Relaxed surfaces of InSc8Se3S9 (P-3m1)

Miller indices refer to the conventional cell with roughly a = 7.5 Å, c = 10.2 Å. A slab's termination, or an adsorbate's site, needn't be the most stable one. Unless it was free, the lattice is the bulk crystal's, which may come from another functional.

A (0001) slab (2 In, 18 S, 16 Sc and 6 Se atoms), relaxed in r2SCAN:
42
Lattice="7.4891 0 0 0 12.9715 0 0 0 25.4154" pbc="T T F"
In 0 12.954 7.82
Se 0 8.686 9.526
Se 3.745 2.123 9.564
S 0 2.116 9.786
S 1.854 5.384 9.756
S 5.635 5.384 9.756
S 3.745 8.691 9.758
S 1.852 11.909 9.789
S 5.637 11.909 9.789
Sc 1.868 7.57 10.941
Sc 5.621 7.57 10.941
Sc 0 4.339 11.021
Sc 3.745 4.32 10.956
Sc 1.904 1.094 11.082
Sc 5.585 1.094 11.082
Sc 0 10.766 11.081
Sc 3.745 10.789 11.07
S 1.872 3.243 12.708
S 5.617 3.243 12.708
S 0 6.501 12.676
Se 3.745 6.491 12.663
S 1.872 9.729 12.708
S 5.617 9.729 12.708
S 3.745 12.956 12.74
Se 0 12.967 12.752
Sc 1.84 5.392 14.334
Sc 5.649 5.392 14.334
Sc 0 8.668 14.346
Sc 3.745 8.691 14.335
Sc 3.745 2.147 14.394
Sc 0 2.165 14.46
Sc 1.877 11.887 14.475
Sc 5.613 11.887 14.475
S 3.745 4.369 15.629
S 1.892 7.548 15.626
S 5.597 7.548 15.626
S 1.891 1.102 15.66
S 5.598 1.102 15.66
S 0 10.766 15.657
Se 0 4.363 15.851
Se 3.745 10.771 15.889
In 3.745 6.504 17.596

A (01-12) slab (3 In, 27 S, 24 Sc and 9 Se atoms), relaxed in r2SCAN with the first 24 atoms held:
63
Lattice="7.4891 0 0 0 16.6983 0 0 0 27.1247" pbc="T T F"
Se 0 8.709 11.534
S 1.868 15.686 11.506
S 5.621 15.686 11.506
S 3.745 8.564 11.705
Sc 1.852 6.948 12.009
Sc 5.637 6.948 12.009
S 0 5.038 12.629
Se 3.745 5.038 12.629
In 0 13.387 12.629
Sc 1.852 3.129 13.249
Sc 5.637 3.129 13.249
S 3.745 1.513 13.553
Se 0 1.368 13.724
S 1.868 11.089 13.752
S 5.621 11.089 13.752
Sc 0 9.439 14.029
Sc 3.745 9.454 14.048
S 1.872 7.557 14.671
S 5.617 7.557 14.671
Sc 0 5.661 15.294
Sc 3.745 5.675 15.314
S 1.877 4.026 15.59
S 5.612 4.026 15.59
Se 3.745 13.747 15.619
Se 3.745 3.543 7.44
S 0 3.442 7.664
Sc 1.888 1.901 8.214
Sc 5.602 1.901 8.214
Se 0 16.646 8.326
S 3.745 0.112 8.606
Se 3.745 13.161 8.648
In 3.745 8.326 8.833
Sc 1.858 14.728 9.201
Sc 5.631 14.728 9.201
S 0 13.226 9.54
S 1.898 6.107 9.628
S 5.592 6.107 9.628
Sc 3.745 4.429 9.948
Sc 0 4.45 9.951
S 1.853 2.551 10.636
S 5.636 2.551 10.636
Sc 0 0.607 11.216
Sc 3.745 0.587 11.224
S 0 13.628 15.766
Sc 1.887 12.014 16.086
Sc 5.602 12.014 16.086
S 3.745 10.048 16.648
Se 0 10.056 16.671
In 3.745 1.292 17.11
Sc 1.874 8.122 17.402
Sc 5.616 8.122 17.402
S 0 6.532 17.64
Se 3.745 6.395 17.833
Sc 3.745 14.431 18.134
Sc 0 14.55 18.054
S 1.922 16.029 18.256
S 5.567 16.029 18.256
S 1.863 12.568 18.748
S 5.626 12.568 18.748
Sc 3.745 10.735 19.05
Sc 0 10.735 19.164
S 1.885 9.216 19.695
S 5.605 9.216 19.695

A (0001) slab (1 In, 9 S, 8 Sc and 3 Se atoms), relaxed in r2SCAN with the first 11 atoms held:
21
Lattice="7.4891 0 0 -3.7446 6.4858 0 0 0 23.3195" pbc="T T F"
S 0 2.157 9.769
S -1.877 5.407 9.769
S 1.877 5.407 9.769
Sc 1.893 1.093 11.024
Sc 5.596 1.093 11.024
Sc 0 4.324 11.03
Sc 3.745 4.3 11.024
Se 0 0 12.708
S 3.745 0 12.708
S -1.872 3.243 12.708
S 1.872 3.243 12.708
In 0 0 7.828
Se 3.745 2.162 9.519
Sc 3.745 2.162 14.402
Sc 0 2.169 14.451
Sc -1.866 5.401 14.451
Sc 1.866 5.401 14.451
S 1.883 1.087 15.633
S 5.606 1.087 15.633
S 3.745 4.311 15.633
Se 0 4.324 15.879

A (01-11) slab (2 In, 18 S, 16 Sc and 6 Se atoms), relaxed in r2SCAN with the first 21 atoms held:
42
Lattice="7.4891 0 0 -3.7446 12.3547 0 0 0 23.7732" pbc="T T F"
S -1.877 10.42 10.203
S 1.877 10.42 10.203
S 1.872 1.702 10.503
S 5.617 1.702 10.503
Sc 0 3.698 10.542
Sc 3.745 3.691 10.519
In 3.745 7.88 10.503
Sc 0 12.062 10.464
Sc 3.745 12.069 10.487
S 1.877 5.34 10.803
S 5.612 5.34 10.803
S 0 12.127 12.97
Se 3.745 11.934 13.083
Sc 1.852 1.398 13.217
Sc 5.637 1.398 13.217
S 0 3.405 13.263
Se 3.745 3.405 13.263
Sc 1.852 5.412 13.309
Sc 5.637 5.412 13.309
Se 0 7.231 13.444
S 3.745 7.038 13.556
Se 0 8.989 6.682
Se 0 0.017 7.503
S 3.745 8.73 7.574
Sc -1.889 10.269 7.712
Sc 1.889 10.269 7.712
S 3.745 0.089 7.82
Se 3.745 3.718 7.861
Sc 1.889 1.904 8.003
Sc 5.6 1.904 8.003
S 0 3.533 8.04
Sc 0 3.211 15.74
S 1.865 1.559 15.793
S 5.625 1.559 15.793
Sc 3.745 3.18 15.821
S 1.88 5.049 16.035
S 5.609 5.049 16.035
Sc 0 6.995 16.04
Sc 3.745 7.135 16.012
In 0 10.628 16.194
S -1.82 8.47 16.705
S 1.82 8.47 16.705

A (01-12) slab (3 In, 27 S, 24 Sc and 9 Se atoms), relaxed in r2SCAN with the first 24 atoms held:
63
Lattice="7.4891 0 0 0 16.6983 0 0 0 28.2475" pbc="T T F"
Sc 1.893 14.789 12.154
Sc 5.596 14.789 12.154
S 0 13.173 12.459
Se 3.745 13.028 12.629
S 1.877 6.051 12.657
S 5.612 6.051 12.657
Sc 3.745 4.401 12.934
Sc 0 4.415 12.954
S 1.872 2.519 13.576
S 5.617 2.519 13.576
Sc 0 0.637 14.219
Sc 3.745 0.623 14.199
Se 0 8.709 14.524
S 1.868 15.686 14.496
S 5.621 15.686 14.496
S 3.745 8.564 14.694
Sc 1.852 6.948 14.998
Sc 5.637 6.948 14.998
S 0 5.038 15.619
Se 3.745 5.038 15.619
In 0 13.387 15.619
Sc 1.852 3.129 16.239
Sc 5.637 3.129 16.239
S 3.745 1.513 16.543
In 0 3.107 7.791
S 1.845 0.942 8.516
S 5.644 0.942 8.516
Sc 0 16.039 9.111
Sc 3.745 16.084 9.193
S 1.876 14.259 9.466
S 5.613 14.259 9.466
S 1.923 10.797 9.94
S 5.566 10.797 9.94
Sc 3.745 12.4 10.102
Sc 0 12.278 10.172
Se 3.745 3.666 10.415
S 0 3.519 10.565
Sc 1.914 1.9 10.939
Sc 5.575 1.9 10.939
In 3.745 8.899 11.163
Se 0 0.023 11.587
S 3.745 0.024 11.598
Se 0 1.386 16.704
S 1.878 11.141 16.658
S 5.611 11.141 16.658
Sc 0 9.543 16.989
Sc 3.745 9.543 16.986
S 1.859 7.584 17.598
S 5.63 7.584 17.598
Sc 0 5.65 18.309
Sc 3.745 5.607 18.344
S 1.86 4.056 18.582
S 5.629 4.056 18.582
S 0 13.603 18.61
Sc 1.865 12.115 18.972
Sc 5.625 12.115 18.972
Se 3.745 13.671 19.511
S 3.745 10.036 19.592
Se 0 10.202 19.857
Sc 1.89 8.255 20.01
Sc 5.599 8.255 20.01
S 0 6.732 20.571
Se 3.745 6.621 20.8

A (01-12) slab (5 In, 45 S, 40 Sc and 15 Se atoms), relaxed in r2SCAN with the first 24 atoms held:
105
Lattice="7.4891 0 0 0 16.6983 0 0 0 36.416" pbc="T T F"
Sc 1.852 3.129 16.239
Sc 5.637 3.129 16.239
S 3.745 1.513 16.543
Se 0 1.368 16.713
S 1.868 11.089 16.741
S 5.621 11.089 16.741
Sc 0 9.439 17.018
Sc 3.745 9.454 17.038
S 1.872 7.557 17.661
S 5.617 7.557 17.661
Sc 0 5.661 18.283
Sc 3.745 5.675 18.303
S 1.877 4.026 18.58
S 5.612 4.026 18.58
Se 3.745 13.747 18.608
S 0 13.602 18.778
Sc 1.893 11.986 19.083
Sc 5.596 11.986 19.083
In 3.745 1.727 19.703
Se 0 10.076 19.703
S 3.745 10.076 19.703
Sc 1.893 8.167 20.323
Sc 5.596 8.167 20.323
S 0 6.551 20.627
In 0 3.034 7.804
S 1.844 0.877 8.541
S 5.645 0.877 8.541
Sc 0 15.981 9.147
Sc 3.745 16.029 9.235
S 1.869 14.2 9.509
S 5.621 14.2 9.509
S 1.917 10.747 9.933
S 5.572 10.747 9.933
Sc 3.745 12.35 10.098
Sc 0 12.23 10.22
Se 3.745 3.605 10.403
S 0 3.456 10.571
Sc 1.915 1.841 10.966
Sc 5.574 1.841 10.966
In 3.745 8.846 11.08
Se 0 16.663 11.623
S 3.745 16.666 11.636
Sc 1.905 14.734 12.188
Sc 5.585 14.734 12.188
S 0 13.106 12.528
S 1.86 6.014 12.633
S 5.629 6.014 12.633
Se 3.745 12.939 12.621
Sc 0 4.379 12.948
Sc 3.745 4.395 12.893
S 1.871 2.51 13.582
S 5.618 2.51 13.582
Sc 0 0.61 14.244
Sc 3.745 0.604 14.197
Se 0 8.716 14.521
S 1.864 15.664 14.535
S 5.625 15.664 14.535
S 3.745 8.575 14.695
Sc 1.862 6.953 14.933
Sc 5.628 6.953 14.933
Se 3.745 5.046 15.604
S 0 5.051 15.616
In 0 13.436 15.621
Se 3.745 6.409 20.788
S 1.877 16.129 20.821
S 5.612 16.129 20.821
Sc 0 14.499 21.118
Sc 3.745 14.481 21.107
S 1.869 12.609 21.749
S 5.62 12.609 21.749
Sc 0 10.716 22.399
Sc 3.745 10.712 22.388
S 1.873 9.089 22.645
S 5.616 9.089 22.645
Se 0 2.098 22.73
S 3.745 1.933 22.857
Sc 1.852 0.336 23.161
Sc 5.637 0.336 23.161
S 0 15.107 23.79
Se 3.745 15.118 23.815
In 0 6.828 24.157
Sc 1.867 13.184 24.475
Sc 5.622 13.184 24.475
S 3.745 11.585 24.701
S 1.874 4.523 24.905
S 5.615 4.523 24.905
Se 0 11.436 24.888
Sc 0 2.896 25.217
Sc 3.745 2.905 25.194
S 1.867 0.95 25.773
S 5.623 0.95 25.773
Sc 0 15.722 26.466
Sc 3.745 15.685 26.526
S 1.859 14.121 26.782
S 5.63 14.121 26.782
S 0 6.933 26.985
Sc 1.882 5.416 27.251
Sc 5.607 5.416 27.251
S 3.745 3.371 27.807
Se 3.745 6.999 27.769
Se 0 3.52 28.092
Sc 1.886 1.577 28.204
Sc 5.603 1.577 28.204
S 0 0.051 28.75
Se 3.745 16.65 28.997

A (01-13) slab (4 In, 36 S, 32 Sc and 12 Se atoms), relaxed in r2SCAN with the first 39 atoms held:
84
Lattice="7.4891 0 0 -3.7446 22.117 0 0 0 29.0021" pbc="T T F"
Se 3.745 14.817 11.878
S 3.745 2.412 12.107
S 1.872 8.559 12.089
S 5.617 8.559 12.089
S 0 14.706 12.072
In 3.745 19.617 12.089
Se 0 2.301 12.301
Sc -1.893 13.174 12.669
Sc 1.893 13.174 12.669
Sc 0 6.81 13.051
Sc 3.745 6.828 13.068
S 1.877 5.257 13.645
S 5.612 5.257 13.645
Se 0 11.412 13.631
S 3.745 11.412 13.631
S -1.877 17.566 13.617
S 1.877 17.566 13.617
Sc 0 16.013 14.211
Sc 3.745 15.995 14.194
Sc 1.893 9.65 14.593
Sc 5.596 9.65 14.593
Se 0 20.523 14.961
In 3.745 3.206 15.173
S 0 8.117 15.191
S -1.872 14.265 15.173
S 1.872 14.265 15.173
S 3.745 20.412 15.155
Se 3.745 8.006 15.385
Sc -1.852 18.88 15.753
Sc 1.852 18.88 15.753
Sc 3.745 12.516 16.135
Sc 0 12.534 16.152
S 1.877 1.155 16.701
S 5.612 1.155 16.701
S 1.868 10.963 16.729
S 5.621 10.963 16.729
S 0 17.117 16.715
Se 3.745 17.117 16.715
Sc 0 21.701 17.278
S 1.864 5.982 7.465
S 5.626 5.982 7.465
Sc 3.745 4.574 8.273
Sc 0 4.6 8.377
Se 0 9.122 8.766
S 1.871 2.859 9.015
S 5.618 2.859 9.015
S 3.745 9.027 8.981
In 0 13.709 9.291
Sc 1.873 7.492 9.508
Sc 5.616 7.492 9.508
Sc 0 1.048 10.009
Sc 3.745 0.993 10.071
S -1.9 21.633 10.213
S 1.9 21.633 10.213
S -1.852 11.866 10.519
S 1.852 11.866 10.519
S 0 5.744 10.601
Se 3.745 5.734 10.583
Sc 0 10.244 11.133
Sc 3.745 10.267 11.147
Sc 1.852 3.905 11.519
Sc 5.637 3.905 11.519
Sc 3.745 21.775 17.284
Sc -1.869 15.334 17.718
Sc 1.869 15.334 17.718
In 0 8.942 17.969
S 3.745 3.947 18.161
S -1.867 19.946 18.207
S 1.867 19.946 18.207
S 3.745 13.797 18.253
Se 0 13.695 18.47
Sc 1.888 2.535 18.78
Sc 5.601 2.535 18.78
Se 0 4.177 19.023
Sc 0 18.184 19.244
Sc 3.745 18.159 19.292
S 0 0.607 19.754
S -1.862 16.666 19.832
S 1.862 16.666 19.832
Se 3.745 0.814 19.996
Sc -1.888 21.038 20.47
Sc 1.888 21.038 20.47
S 0 19.636 21.289
Se 3.745 19.575 21.542

A (02-21) slab (4 In, 36 S, 32 Sc and 12 Se atoms), relaxed in r2SCAN with the first 33 atoms held:
84
Lattice="7.4891 0 0 -3.7446 22.0082 0 0 0 26.9486" pbc="T T F"
Sc 1.852 10.028 11.55
Sc 5.637 10.028 11.55
Sc 0 21.042 11.56
Sc 3.745 21.043 11.584
S 1.872 0.956 12.098
S 5.617 0.956 12.098
S 0 11.96 12.098
Se 3.745 11.96 12.098
Sc 0 2.877 12.637
Sc 3.745 2.877 12.612
Sc -1.852 13.891 12.646
Sc 1.852 13.891 12.646
Se 0 15.618 13.232
S 1.877 4.401 13.301
S 5.612 4.401 13.301
S 3.745 15.403 13.293
In 3.745 6.936 13.648
S 1.877 9.47 13.995
S 5.612 9.47 13.995
S 0 20.476 14.002
Se 3.745 20.261 14.063
Sc -1.893 21.988 14.649
Sc 1.893 21.988 14.649
Sc 0 10.994 14.659
Sc 3.745 10.994 14.683
S 0 1.911 15.197
Se 3.745 1.911 15.197
S -1.872 12.915 15.197
S 1.872 12.915 15.197
Sc 1.852 3.843 15.745
Sc 5.637 3.843 15.745
Sc 0 14.836 15.711
Sc 3.745 14.837 15.736
Se 0 19.038 7.148
In 0 5.906 7.244
S 1.819 7.979 7.434
S 5.67 7.979 7.434
S 3.745 18.662 7.834
Sc 3.745 9.077 8.5
Sc 0 9.248 8.475
Sc -1.867 20.085 8.451
Sc 1.867 20.085 8.451
Se 0 0.122 8.769
S 1.886 11.075 9
S 5.603 11.075 9
S 3.745 0.089 9.086
Sc 1.887 1.802 9.743
Sc 5.602 1.802 9.743
Sc 0 12.785 9.749
Sc 3.745 12.821 9.678
Se 3.745 3.599 10.035
S -1.871 14.393 10.113
S 1.871 14.393 10.113
S 0 3.39 10.163
In 3.745 17.219 10.283
Se 0 8.313 10.887
S 3.745 8.495 10.888
S -1.873 19.523 10.889
S 1.873 19.523 10.889
S 3.745 5.342 16.364
Se 0 5.531 16.365
S -1.872 16.35 16.401
S 1.872 16.35 16.401
In 0 18.672 17.027
S 0 10.486 17.109
Se 3.745 10.271 17.237
S -1.869 21.482 17.157
S 1.869 21.482 17.157
Sc 0 1.096 17.562
Sc 3.745 1.072 17.635
Sc -1.884 12.051 17.555
Sc 1.884 12.051 17.555
S 1.865 2.769 18.246
S 5.624 2.769 18.246
S 3.745 13.779 18.206
Se 0 13.748 18.513
Sc -1.88 15.792 18.844
Sc 1.88 15.792 18.844
Sc 0 4.804 18.915
Sc 3.745 4.825 18.869
S 0 17.213 19.457
S 1.882 5.831 19.933
S 5.607 5.831 19.933
Se 3.745 16.878 20.109

A (21-30) slab (5 In, 45 S, 40 Sc and 15 Se atoms), relaxed in r2SCAN with the first 42 atoms held:
105
Lattice="10.5154 0 0 0 19.8143 0 0 0 27.5706" pbc="T T F"
S 2.938 6.371 11.532
S 2.938 16.271 11.538
Sc 8.831 16.299 11.532
Sc 8.831 6.361 11.559
S 0 4.246 11.945
Se 0 14.153 11.945
In 5.258 14.153 11.945
Sc 1.684 2.131 12.331
S 7.577 2.121 12.359
Sc 1.684 12.007 12.358
S 7.577 12.035 12.353
Sc 8.831 19.799 12.744
S 2.938 0.004 12.766
Se 3.162 9.907 12.762
Sc 8.838 9.907 12.762
S 0 7.784 13.171
S 0 17.691 13.171
Sc 1.678 5.661 13.579
Se 7.354 5.661 13.579
Sc 1.684 15.584 13.597
S 7.577 15.565 13.575
S 2.938 3.533 13.989
Sc 8.831 3.561 13.984
S 2.938 13.447 13.983
Sc 8.831 13.438 14.01
Se 0 1.415 14.397
In 5.258 1.415 14.397
S 0 11.322 14.397
Sc 1.684 9.207 14.783
S 7.577 9.198 14.81
Sc 1.684 19.083 14.81
S 7.577 19.112 14.804
S 2.938 7.08 15.218
Sc 8.831 7.061 15.196
Se 3.162 16.984 15.214
Sc 8.838 16.984 15.214
S 0 4.954 15.622
S 0 14.861 15.622
Sc 1.684 2.846 16.049
S 7.577 2.827 16.027
Sc 1.678 12.738 16.031
Se 7.354 12.738 16.031
S 8.653 17.507 6.976
S 7.808 7.549 7.344
S 0.583 4.146 7.873
Sc 9.122 5.65 8.057
Sc 9.181 15.529 8.109
S 9.016 1.489 8.206
Se 7.789 11.284 8.291
S 0.237 13.511 8.274
S 1.644 19.213 8.514
Sc 1.001 1.728 8.752
S 2.717 9.354 8.839
Sc 9.44 18.908 8.786
Sc 1.593 11.431 8.951
In 5.621 7.025 9.144
Sc 8.711 9.09 9.054
Se 0.047 7.146 9.546
S 0.079 16.767 9.722
S 7.653 4.853 9.822
S 7.602 14.821 9.841
Sc 1.584 4.899 10.034
Sc 1.615 14.798 10.053
Se 3.016 2.766 10.156
Sc 8.808 12.619 10.159
S 3.047 12.781 10.335
Sc 8.91 2.717 10.373
S 10.512 10.612 10.741
Se 7.637 18.481 10.81
S 0.033 0.746 10.984
Sc 1.843 8.554 10.976
Sc 1.665 18.498 10.972
S 7.503 8.455 11.108
S 2.961 0.732 16.437
S 2.968 10.638 16.445
Sc 8.749 0.667 16.562
Sc 8.676 10.552 16.622
Se 0.016 8.499 16.905
S 0.01 18.385 16.888
In 5.136 8.488 16.995
S 7.489 6.234 17.235
S 7.475 16.168 17.188
Sc 1.756 6.428 17.404
Sc 1.714 16.334 17.366
Sc 9.023 4.256 17.465
Sc 8.979 14.175 17.463
Se 3.11 4.213 17.815
S 2.895 14.151 17.752
S 10.469 2.136 17.929
S 10.45 12.047 17.913
Sc 1.731 0.127 18.495
Sc 1.781 10.002 18.52
Sc 8.841 17.542 18.612
Sc 8.856 7.553 18.682
S 7.686 9.636 18.675
Se 7.601 19.734 18.792
S 2.938 7.904 18.911
S 2.844 17.796 19.007
S 10.376 5.546 19.29
Sc 1.36 3.439 19.491
Sc 1.364 13.357 19.456
Se 10.309 15.503 19.462
In 5.468 17.465 19.48
S 2.172 1.446 20.468
Se 2.266 11.365 20.618
